Relaxed structures: Pbcm TlF(001) on R-3m MgAl2Se4(0001)

4 cells of TlF(001) on 10 of MgAl2Se4(0001), with [110] along [1-210]; the film is strained by +4.6% and −4.1% in the plane and +0.3% along its normal. The learned potential PET-MAD placed the film on the substrate, for up to three pairs of terminations. DFT then relaxed up to 6 Å on each side of the interface, with the rest of the substrate held and the rest of the film rigid, and the same atoms of each slab alone.

The interface (40 Al, 64 F, 20 Mg, 80 Se and 64 Tl atoms), relaxed in r2SCAN+rVV10:
268
Lattice="-7.7483 0 0 -1.9371 -16.7756 0 0 0 57.6" pbc="T T F"
Se -7.745 -15.672 6.992
Se -3.871 -15.672 6.992
Se -5.808 -12.316 6.992
Se -1.934 -12.316 6.992
Se -7.745 -8.961 6.992
Se -3.871 -8.961 6.992
Se -5.808 -5.606 6.992
Se -1.934 -5.606 6.992
Se -7.745 -2.251 6.992
Se -3.871 -2.251 6.992
Al -5.809 -14.553 8.051
Al -1.935 -14.553 8.051
Al -7.746 -11.198 8.051
Al -3.872 -11.198 8.051
Al -5.809 -7.843 8.051
Al -1.935 -7.843 8.051
Al -7.746 -4.488 8.051
Al -3.872 -4.488 8.051
Al -5.809 -1.133 8.051
Al -1.935 -1.133 8.051
Se -5.81 -14.54 10.335
Se -1.936 -14.54 10.335
Se -7.748 -11.184 10.335
Se -3.873 -11.184 10.335
Se -5.81 -7.829 10.335
Se -1.936 -7.829 10.335
Se -7.748 -4.474 10.335
Se -3.873 -4.474 10.335
Se -5.81 -1.119 10.335
Se -1.936 -1.119 10.335
Mg -7.748 -15.657 11.769
Mg -3.874 -15.657 11.769
Mg -5.811 -12.302 11.769
Mg -1.937 -12.302 11.769
Mg -7.748 -8.947 11.769
Mg -3.874 -8.947 11.769
Mg -5.811 -5.592 11.769
Mg -1.937 -5.592 11.769
Mg -7.748 -2.237 11.769
Mg -3.874 -2.237 11.769
Se -7.748 -13.421 13.201
Se -3.874 -13.421 13.201
Se -5.811 -10.065 13.201
Se -1.937 -10.065 13.201
Se -7.748 -6.71 13.201
Se -3.874 -6.71 13.201
Se -5.811 -3.355 13.201
Se -1.937 -3.355 13.201
Se -3.874 0 13.201
Se 0 0 13.201
Al -7.748 -13.421 15.486
Al -3.874 -13.421 15.486
Al -5.811 -10.065 15.486
Al -1.937 -10.065 15.486
Al -7.748 -6.71 15.486
Al -3.874 -6.71 15.486
Al -5.811 -3.355 15.486
Al -1.937 -3.355 15.486
Al -3.874 0 15.486
Al 0 0 15.486
Se -7.748 -15.657 16.538
Se -3.874 -15.657 16.538
Se -5.811 -12.302 16.538
Se -1.937 -12.302 16.538
Se -7.748 -8.947 16.538
Se -3.874 -8.947 16.538
Se -5.811 -5.592 16.538
Se -1.937 -5.592 16.538
Se -7.748 -2.237 16.538
Se -3.874 -2.237 16.538
Se -7.748 -13.421 19.857
Se -3.874 -13.421 19.857
Se -5.811 -10.065 19.857
Se -1.937 -10.065 19.857
Se -7.748 -6.71 19.857
Se -3.874 -6.71 19.857
Se -5.811 -3.355 19.857
Se -1.937 -3.355 19.857
Se -3.874 0 19.857
Se 0 0 19.857
Al -7.748 -15.657 20.909
Al -3.874 -15.657 20.909
Al -5.811 -12.302 20.909
Al -1.937 -12.302 20.909
Al -7.748 -8.947 20.909
Al -3.874 -8.947 20.909
Al -5.811 -5.592 20.909
Al -1.937 -5.592 20.909
Al -7.748 -2.237 20.909
Al -3.874 -2.237 20.909
Se -7.748 -15.657 23.194
Se -3.874 -15.657 23.194
Se -5.811 -12.302 23.194
Se -1.937 -12.302 23.194
Se -7.748 -8.947 23.194
Se -3.874 -8.947 23.194
Se -5.811 -5.592 23.194
Se -1.937 -5.592 23.194
Se -7.748 -2.237 23.194
Se -3.874 -2.237 23.194
Mg -7.748 -13.421 24.626
Mg -3.874 -13.421 24.626
Mg -5.811 -10.065 24.626
Mg -1.937 -10.065 24.626
Mg -7.748 -6.71 24.626
Mg -3.874 -6.71 24.626
Mg -5.811 -3.355 24.626
Mg -1.937 -3.355 24.626
Mg -3.874 0 24.626
Mg 0 0 24.626
Se -5.809 -14.538 26.057
Se -1.937 -14.539 26.061
Se -7.749 -11.185 26.06
Se -3.876 -11.186 26.063
Se -5.812 -7.829 26.065
Se -1.938 -7.829 26.064
Se -7.748 -4.473 26.071
Se -3.873 -4.474 26.07
Se -5.811 -1.12 26.064
Se -1.935 -1.12 26.063
Al -5.8 -14.537 28.342
Al -1.932 -14.537 28.347
Al -7.754 -11.187 28.347
Al -3.882 -11.189 28.35
Al -5.811 -7.823 28.354
Al -1.939 -7.824 28.352
Al -7.749 -4.468 28.361
Al -3.876 -4.47 28.359
Al -5.807 -1.128 28.352
Al -1.931 -1.128 28.351
Se -9.679 -16.771 29.398
Se -5.806 -16.771 29.39
Se -7.739 -13.423 29.396
Se -3.868 -13.421 29.413
Se -5.82 -10.068 29.399
Se -1.945 -10.07 29.394
Se -7.751 -6.712 29.413
Se -3.874 -6.712 29.417
Se -5.81 -3.355 29.429
Se -1.937 -3.354 29.428
F -3.556 -15.01 32.823
Tl -1.581 -13.661 32.769
Tl -5.529 -13.496 32.76
F -3.904 -11.741 32.833
F -6.897 -10.764 32.843
Tl -4.913 -9.415 32.785
F -2.523 -6.57 32.828
Tl -8.298 -5.234 32.763
Tl -4.544 -5.124 32.788
Tl -0.209 -0.969 32.836
F -8.284 -15.964 32.852
Tl -1.143 -9.285 32.868
F -7.237 -7.549 32.889
F -2.927 -3.373 32.881
F -5.935 -2.391 32.874
Tl -3.951 -1.054 32.858
F -4.792 -13.358 35.244
F -0.811 -5.909 35.244
Tl -7.489 -15.742 35.299
Tl -3.809 -15.735 35.295
F -1.808 -14.312 35.252
Tl -3.12 -11.559 35.289
Tl -7.169 -11.543 35.294
F -5.174 -10.112 35.259
F -8.131 -9.155 35.323
Tl -6.48 -7.336 35.326
Tl -2.81 -7.336 35.294
F -3.812 -4.98 35.272
Tl -6.212 -3.175 35.315
Tl -2.135 -3.182 35.317
F -4.213 -1.757 35.313
F -7.195 -0.783 35.299
F -8.332 -15.9 37.837
F -3.538 -14.96 37.836
Tl -9.309 -13.542 37.837
Tl -5.6 -13.522 37.839
F -3.974 -11.707 37.837
F -6.928 -10.766 37.836
Tl -4.951 -9.348 37.837
Tl -1.242 -9.328 37.839
F -7.364 -7.513 37.837
F -2.57 -6.572 37.836
Tl -8.341 -5.154 37.837
Tl -4.631 -5.135 37.839
F -3.005 -3.319 37.837
F -5.959 -2.378 37.836
Tl -3.983 -0.961 37.837
Tl -0.273 -0.941 37.839
Tl -7.508 -15.745 40.367
Tl -3.804 -15.727 40.368
F -1.822 -14.318 40.367
F -4.771 -13.374 40.365
Tl -3.15 -11.551 40.367
Tl -7.194 -11.533 40.368
F -5.212 -10.124 40.367
F -8.16 -9.18 40.365
Tl -6.539 -7.357 40.367
Tl -2.835 -7.339 40.368
F -0.854 -5.93 40.367
F -3.802 -4.986 40.365
Tl -2.181 -3.163 40.367
Tl -6.225 -3.145 40.368
F -4.243 -1.736 40.367
F -7.192 -0.792 40.365
F -8.332 -15.9 42.896
F -3.538 -14.96 42.896
Tl -9.309 -13.542 42.897
Tl -5.6 -13.522 42.899
F -3.974 -11.707 42.896
F -6.928 -10.766 42.896
Tl -4.951 -9.348 42.897
Tl -1.242 -9.328 42.899
F -7.364 -7.513 42.896
F -2.57 -6.572 42.896
Tl -8.341 -5.154 42.897
Tl -4.631 -5.135 42.899
F -3.005 -3.319 42.896
F -5.959 -2.378 42.896
Tl -3.983 -0.961 42.897
Tl -0.273 -0.941 42.899
Tl -7.508 -15.745 45.427
Tl -3.804 -15.727 45.428
F -1.822 -14.318 45.427
F -4.771 -13.374 45.425
Tl -3.15 -11.551 45.427
Tl -7.194 -11.533 45.428
F -5.212 -10.124 45.427
F -8.16 -9.18 45.425
Tl -6.539 -7.357 45.427
Tl -2.835 -7.339 45.428
F -0.854 -5.93 45.427
F -3.802 -4.986 45.425
Tl -2.181 -3.163 45.427
Tl -6.225 -3.145 45.428
F -4.243 -1.736 45.427
F -7.192 -0.792 45.425
F -8.284 -15.91 48.03
Tl -5.629 -13.506 47.984
Tl -1.58 -13.543 47.987
F -3.925 -11.716 48.03
Tl -4.97 -9.349 47.987
Tl -1.27 -9.312 47.984
F -7.315 -7.522 48.03
Tl -0.611 -5.155 47.987
Tl -4.66 -5.118 47.984
F -2.957 -3.328 48.03
Tl -4.001 -0.961 47.987
Tl -0.302 -0.924 47.984
F -3.568 -15.011 48.053
F -6.957 -10.818 48.053
F -2.599 -6.624 48.053
F -5.989 -2.43 48.053
F -1.85 -14.255 50.441
F -4.887 -13.309 50.42
F -5.239 -10.061 50.441
F -8.277 -9.115 50.42
F -0.881 -5.867 50.441
F -3.919 -4.921 50.42
F -4.271 -1.673 50.441
F -7.308 -0.727 50.42
Tl -7.616 -15.76 50.534
Tl -3.257 -11.566 50.534
Tl -6.647 -7.372 50.534
Tl -2.289 -3.178 50.534
Tl -3.825 -15.595 50.566
Tl -7.215 -11.402 50.566
Tl -2.856 -7.208 50.566
Tl -6.246 -3.014 50.566

The strained slab of Pbcm TlF(001) alone (64 F and 64 Tl atoms), relaxed in r2SCAN+rVV10:
128
Lattice="-7.7483 0 0 -1.9371 -16.7756 0 0 0 32" pbc="T T F"
Tl -9.291 -13.685 7.067
Tl -5.494 -13.515 7.095
Tl -4.933 -9.49 7.069
Tl -1.136 -9.322 7.095
Tl -8.321 -5.295 7.069
Tl -4.524 -5.125 7.096
Tl -3.963 -1.101 7.067
Tl -0.167 -0.933 7.095
F -8.215 -15.96 7.209
F -3.52 -15.03 7.192
F -3.858 -11.765 7.211
F -6.908 -10.833 7.194
F -7.248 -7.572 7.212
F -2.55 -6.639 7.195
F -2.888 -3.375 7.209
F -5.94 -2.444 7.194
Tl -7.474 -15.779 9.65
Tl -3.781 -15.736 9.644
F -1.78 -14.268 9.582
F -4.83 -13.366 9.601
Tl -3.117 -11.586 9.65
Tl -7.17 -11.543 9.644
F -5.17 -10.077 9.58
F -8.218 -9.171 9.601
Tl -2.813 -7.349 9.645
F -0.814 -5.883 9.579
F -3.86 -4.977 9.601
Tl -6.203 -3.155 9.645
Tl -2.147 -3.197 9.65
F -4.203 -1.688 9.579
F -7.25 -0.783 9.601
Tl -6.506 -7.391 9.65
F -8.326 -15.908 12.204
F -3.532 -14.967 12.203
Tl -9.303 -13.55 12.204
Tl -5.594 -13.53 12.206
F -3.967 -11.714 12.204
F -6.921 -10.773 12.203
Tl -4.945 -9.356 12.204
Tl -1.235 -9.336 12.206
F -7.357 -7.52 12.204
F -2.563 -6.579 12.203
Tl -8.334 -5.162 12.204
Tl -4.625 -5.142 12.206
F -2.999 -3.326 12.204
F -5.953 -2.385 12.203
Tl -3.976 -0.968 12.204
Tl -0.267 -0.948 12.206
Tl -7.501 -15.752 14.734
Tl -3.797 -15.734 14.735
F -1.816 -14.326 14.734
F -4.764 -13.381 14.732
Tl -3.143 -11.558 14.734
Tl -7.187 -11.54 14.735
F -5.205 -10.132 14.734
F -8.154 -9.187 14.732
Tl -6.533 -7.364 14.734
Tl -2.829 -7.347 14.735
F -0.847 -5.938 14.734
F -3.796 -4.993 14.732
Tl -6.219 -3.153 14.735
Tl -2.174 -3.171 14.734
F -4.237 -1.744 14.734
F -7.185 -0.8 14.732
F -8.326 -15.908 17.263
F -3.532 -14.967 17.263
Tl -9.303 -13.55 17.264
Tl -5.594 -13.53 17.266
F -3.967 -11.714 17.263
F -6.921 -10.773 17.263
Tl -4.945 -9.356 17.264
Tl -1.235 -9.336 17.266
F -7.357 -7.52 17.263
F -2.563 -6.579 17.263
Tl -8.334 -5.162 17.264
Tl -4.625 -5.142 17.266
F -2.999 -3.326 17.263
F -5.953 -2.385 17.263
Tl -3.976 -0.968 17.264
Tl -0.267 -0.948 17.266
Tl -7.501 -15.752 19.794
Tl -3.797 -15.734 19.795
F -1.816 -14.326 19.794
F -4.764 -13.381 19.792
Tl -3.143 -11.558 19.794
Tl -7.187 -11.54 19.795
F -5.205 -10.132 19.794
F -8.154 -9.187 19.792
Tl -6.533 -7.364 19.794
Tl -2.829 -7.347 19.795
F -0.847 -5.938 19.794
F -3.796 -4.993 19.792
Tl -6.219 -3.153 19.795
Tl -2.174 -3.171 19.794
F -4.237 -1.744 19.794
F -7.185 -0.8 19.792
F -8.277 -15.917 22.397
F -3.561 -15.019 22.42
Tl -1.573 -13.55 22.354
Tl -5.622 -13.513 22.351
F -3.919 -11.723 22.397
F -6.951 -10.825 22.42
Tl -4.963 -9.357 22.354
Tl -1.264 -9.319 22.351
F -7.309 -7.529 22.397
F -2.593 -6.631 22.42
Tl -0.605 -5.163 22.354
Tl -4.654 -5.125 22.351
F -2.95 -3.336 22.397
F -5.983 -2.437 22.42
Tl -3.995 -0.969 22.354
Tl -0.295 -0.931 22.351
F -1.843 -14.262 24.808
F -4.881 -13.316 24.787
F -5.233 -10.069 24.808
F -8.271 -9.122 24.787
F -0.875 -5.875 24.808
F -3.912 -4.928 24.787
F -4.265 -1.681 24.808
F -7.302 -0.735 24.787
Tl -7.609 -15.767 24.901
Tl -3.818 -15.603 24.933
Tl -3.251 -11.573 24.901
Tl -7.208 -11.409 24.933
Tl -6.641 -7.38 24.901
Tl -2.85 -7.215 24.933
Tl -2.282 -3.186 24.901
Tl -6.24 -3.021 24.933
